Relaxed structures: R-3m Ba2PCl(01-12) on P63/mmc Na3As(10-10)

4 cells of Ba2PCl(01-12) on 3 of Na3As(10-10), with [2-1-10] along [0001]; the film is strained by −3.9% and −5.0% in the plane and +3.7% along its normal. The learned potential PET-MAD placed the film on the substrate, for up to three pairs of terminations. DFT then relaxed up to 6 Å on each side of the interface, with the rest of the substrate held and the rest of the film rigid, and the same atoms of each slab alone.

The interface (36 As, 48 Ba, 24 Cl, 108 Na and 24 P atoms), relaxed in r2SCAN+rVV10:
240
Lattice="0 8.9286 0 -15.0321 0 0 0 0 64" pbc="T T F"
Na -10.026 6.698 7.239
Na -5.016 6.698 7.239
Na -0.005 6.698 7.239
Na -12.528 0.658 8.639
Na -7.517 0.658 8.639
Na -2.506 0.658 8.639
Na -12.53 3.798 8.64
Na -7.519 3.798 8.64
Na -2.508 3.798 8.64
As -12.53 6.692 8.718
As -7.519 6.692 8.718
As -2.509 6.692 8.718
As -10.022 2.228 9.922
As -5.011 2.228 9.922
As 0 2.228 9.922
Na -10.029 5.186 10.106
Na -5.018 5.186 10.106
Na -0.008 5.186 10.106
Na -10.023 8.2 10.11
Na -5.012 8.2 10.11
Na -0.001 8.2 10.11
Na -12.526 2.224 11.47
Na -7.516 2.224 11.47
Na -2.505 2.224 11.47
Na -12.529 6.686 11.57
Na -7.519 6.686 11.57
Na -2.508 6.686 11.57
Na -10.021 0.722 12.963
Na -5.011 0.722 12.963
Na 0 0.722 12.963
Na -10.021 3.742 12.963
Na -5.011 3.742 12.963
Na 0 3.742 12.963
As -10.021 6.697 12.963
As -5.011 6.697 12.963
As 0 6.697 12.963
As -12.527 2.232 14.41
As -7.516 2.232 14.41
As -2.505 2.232 14.41
Na -12.527 5.186 14.41
Na -7.516 5.186 14.41
Na -2.505 5.186 14.41
Na -12.527 8.206 14.41
Na -7.516 8.206 14.41
Na -2.505 8.206 14.41
Na -10.021 2.232 15.856
Na -5.011 2.232 15.856
Na 0 2.232 15.856
Na -10.021 6.697 15.856
Na -5.011 6.697 15.856
Na 0 6.697 15.856
Na -12.527 0.722 17.302
Na -7.516 0.722 17.302
Na -2.505 0.722 17.302
Na -12.527 3.742 17.302
Na -7.516 3.742 17.302
Na -2.505 3.742 17.302
As -12.527 6.697 17.302
As -7.516 6.697 17.302
As -2.505 6.697 17.302
As -10.021 2.232 18.749
As -5.011 2.232 18.749
As 0 2.232 18.749
Na -10.021 5.186 18.749
Na -5.011 5.186 18.749
Na 0 5.186 18.749
Na -10.021 8.206 18.749
Na -5.011 8.206 18.749
Na 0 8.206 18.749
Na -12.527 2.232 20.195
Na -7.516 2.232 20.195
Na -2.505 2.232 20.195
Na -12.527 6.697 20.195
Na -7.516 6.697 20.195
Na -2.505 6.697 20.195
Na -10.021 0.722 21.642
Na -5.011 0.722 21.642
Na 0 0.722 21.642
Na -10.021 3.742 21.642
Na -5.011 3.742 21.642
Na 0 3.742 21.642
As -10.021 6.697 21.642
As -5.011 6.697 21.642
As 0 6.697 21.642
As -12.527 2.232 23.088
As -7.516 2.232 23.088
As -2.505 2.232 23.088
Na -12.527 5.186 23.088
Na -7.516 5.186 23.088
Na -2.505 5.186 23.088
Na -12.527 8.206 23.088
Na -7.516 8.206 23.088
Na -2.505 8.206 23.088
Na -10.021 2.232 24.535
Na -5.011 2.232 24.535
Na 0 2.232 24.535
Na -10.021 6.697 24.535
Na -5.011 6.697 24.535
Na 0 6.697 24.535
Na -12.527 0.722 25.981
Na -7.516 0.722 25.981
Na -2.505 0.722 25.981
Na -12.527 3.742 25.981
Na -7.516 3.742 25.981
Na -2.505 3.742 25.981
As -12.527 6.697 25.981
As -7.516 6.697 25.981
As -2.505 6.697 25.981
As -10.021 2.232 27.428
As -5.011 2.232 27.428
As 0 2.232 27.428
Na -10.021 5.186 27.428
Na -5.011 5.186 27.428
Na 0 5.186 27.428
Na -10.021 8.206 27.428
Na -5.011 8.206 27.428
Na 0 8.206 27.428
Na -7.479 2.34 28.782
Na -12.524 6.348 28.817
Na -2.518 1.956 28.852
Na -12.583 2.506 28.857
Na -2.512 6.668 28.944
Na -7.54 7.943 29.75
Na -10.107 0.911 29.991
Na -15.017 1.049 30.39
As -14.95 6.875 30.431
Na -4.463 3.848 30.494
Na -0.79 4.158 30.496
Na -5.004 0.839 30.618
As -4.955 6.703 30.58
Na -7.46 5.129 30.657
As -10.126 6.537 30.695
Na -12.465 8.277 30.907
Na -10.043 3.556 30.96
As -7.71 1.632 31.46
Na -2.47 8.05 31.635
As -12.466 2.05 31.65
Na -12.697 5.103 31.671
As -2.422 2.18 31.826
Na -9.716 8.764 32.634
Ba -6.374 7.853 33.573
Na -3.399 4.894 33.714
Ba -14.61 3.155 33.845
Ba -14.32 8.027 33.786
Ba -6.763 3.258 33.959
Na -10.606 5.76 34.078
Na -11.211 2.074 34.181
Na -3.187 1.311 34.405
P -13.139 5.599 35.29
Cl -9.305 7.888 35.3
Cl -1.855 7.952 35.514
Cl -9.418 3.543 35.606
P -5.52 5.609 35.553
P -5.601 1.097 35.711
P -13.232 1.175 35.81
Cl -1.941 3.409 35.837
Ba -11.993 7.84 37.404
Ba -12.071 3.461 37.518
Ba -0.509 5.672 37.54
Ba -4.438 7.813 37.484
Ba -8.072 1.141 37.595
Ba -4.534 3.396 37.574
Ba -7.988 5.692 37.551
Ba -0.593 1.158 37.711
Cl -10.722 1.159 39.478
P -14.472 3.449 39.505
P -6.992 3.422 39.49
Cl -10.676 5.65 39.488
Cl -3.148 5.618 39.532
P -14.424 7.846 39.489
P -6.928 7.88 39.497
Cl -3.21 1.15 39.585
Ba -13.375 1.189 41.403
Ba -5.859 1.189 41.403
Ba -13.375 5.653 41.403
Ba -5.859 5.653 41.403
Ba -9.356 3.382 41.532
Ba -1.84 3.382 41.532
Ba -9.356 7.846 41.532
Ba -1.84 7.846 41.532
P -8.255 1.169 43.429
P -0.739 1.169 43.429
Cl -12.015 3.401 43.429
Cl -4.499 3.401 43.429
P -8.255 5.633 43.429
P -0.739 5.633 43.429
Cl -12.015 7.865 43.429
Cl -4.499 7.865 43.429
Ba -14.67 3.421 45.326
Ba -7.154 3.421 45.326
Ba -14.67 7.885 45.326
Ba -7.154 7.885 45.326
Ba -10.652 1.15 45.456
Ba -3.135 1.15 45.456
Ba -10.652 5.614 45.456
Ba -3.135 5.614 45.456
Cl -13.31 1.169 47.353
Cl -5.794 1.169 47.353
P -9.551 3.401 47.352
P -2.035 3.401 47.352
Cl -13.31 5.633 47.353
Cl -5.794 5.633 47.353
P -9.551 7.866 47.352
P -2.035 7.866 47.352
Ba -8.45 1.189 49.25
Ba -0.934 1.189 49.25
Ba -8.45 5.653 49.25
Ba -0.934 5.653 49.25
Ba -11.947 3.382 49.38
Ba -4.431 3.382 49.38
Ba -11.947 7.846 49.38
Ba -4.431 7.846 49.38
P -10.846 1.169 51.276
P -3.33 1.169 51.276
Cl -14.606 3.401 51.276
Cl -7.09 3.401 51.276
P -10.846 5.633 51.276
P -3.33 5.633 51.276
Cl -14.606 7.865 51.276
Cl -7.09 7.865 51.276
Ba -9.675 3.399 53.133
Ba -2.159 3.399 53.133
Ba -9.675 7.863 53.133
Ba -2.159 7.863 53.133
Ba -13.26 1.16 53.349
Ba -5.744 1.16 53.349
Ba -13.26 5.625 53.349
Ba -5.744 5.625 53.349
Cl -8.392 1.167 55.103
Cl -0.876 1.167 55.103
Cl -8.392 5.632 55.103
Cl -0.876 5.632 55.103
P -12.046 3.397 55.228
P -4.529 3.397 55.228
P -12.046 7.862 55.228
P -4.529 7.862 55.228
Ba -10.904 1.167 56.781
Ba -3.388 1.167 56.781
Ba -10.904 5.632 56.781
Ba -3.388 5.632 56.781

The strained slab of R-3m Ba2PCl(01-12) alone (48 Ba, 24 Cl and 24 P atoms), relaxed in r2SCAN+rVV10:
96
Lattice="0 8.9286 0 -15.0321 0 0 0 0 35.84" pbc="T T F"
Ba -14.433 3.402 6.525
Ba -6.914 3.398 6.526
Ba -14.432 7.865 6.525
Ba -6.914 7.864 6.525
P -13.268 1.169 8.054
P -5.748 1.166 8.055
P -13.265 5.634 8.054
P -5.751 5.631 8.055
Cl -9.366 3.401 8.257
Cl -1.851 3.406 8.257
Cl -9.366 7.869 8.256
Cl -1.851 7.866 8.257
Ba -12.021 3.401 9.941
Ba -4.505 3.399 9.943
Ba -12.021 7.867 9.942
Ba -4.505 7.861 9.943
Ba -8.097 1.17 10.19
Ba -0.584 1.171 10.19
Ba -8.1 5.635 10.19
Ba -0.581 5.635 10.19
Cl -10.721 1.16 12.02
Cl -3.206 1.159 12.021
P -14.41 3.405 12.037
P -6.894 3.406 12.037
Cl -10.722 5.625 12.021
Cl -3.205 5.624 12.021
P -14.41 7.87 12.037
P -6.894 7.869 12.037
Ba -13.339 1.179 13.934
Ba -5.824 1.179 13.934
Ba -13.339 5.644 13.934
Ba -5.824 5.644 13.934
Ba -9.321 3.372 14.064
Ba -1.805 3.372 14.064
Ba -9.321 7.837 14.064
Ba -1.805 7.837 14.064
P -8.22 1.159 15.961
P -0.704 1.159 15.961
Cl -11.979 3.391 15.961
Cl -4.463 3.391 15.961
P -8.22 5.624 15.961
P -0.704 5.624 15.961
Cl -11.979 7.856 15.961
Cl -4.463 7.856 15.961
Ba -14.635 3.412 17.858
Ba -7.119 3.412 17.858
Ba -14.635 7.876 17.858
Ba -7.119 7.876 17.858
Ba -10.616 1.14 17.988
Ba -3.1 1.14 17.988
Ba -10.616 5.604 17.988
Ba -3.1 5.604 17.988
Cl -13.275 1.159 19.884
Cl -5.759 1.159 19.884
P -9.515 3.392 19.884
P -1.999 3.392 19.884
Cl -13.275 5.624 19.884
Cl -5.759 5.624 19.884
P -9.515 7.856 19.884
P -1.999 7.856 19.884
Ba -8.414 1.179 21.781
Ba -0.898 1.179 21.781
Ba -8.414 5.644 21.781
Ba -0.898 5.644 21.781
Ba -11.912 3.372 21.911
Ba -4.396 3.372 21.911
Ba -11.912 7.837 21.911
Ba -4.396 7.837 21.911
P -10.811 1.159 23.808
P -3.295 1.159 23.808
Cl -14.57 3.391 23.808
Cl -7.054 3.391 23.808
P -10.811 5.624 23.808
P -3.295 5.624 23.808
Cl -14.57 7.856 23.808
Cl -7.054 7.856 23.808
Ba -9.64 3.389 25.665
Ba -2.124 3.389 25.665
Ba -9.64 7.853 25.665
Ba -2.124 7.853 25.665
Ba -13.225 1.151 25.881
Ba -5.709 1.151 25.881
Ba -13.225 5.615 25.881
Ba -5.709 5.615 25.881
Cl -8.356 1.158 27.635
Cl -0.84 1.158 27.635
Cl -8.356 5.622 27.635
Cl -0.84 5.622 27.635
P -12.01 3.388 27.76
P -4.494 3.388 27.76
P -12.01 7.852 27.76
P -4.494 7.852 27.76
Ba -10.869 1.158 29.313
Ba -3.353 1.158 29.313
Ba -10.869 5.622 29.313
Ba -3.353 5.622 29.313
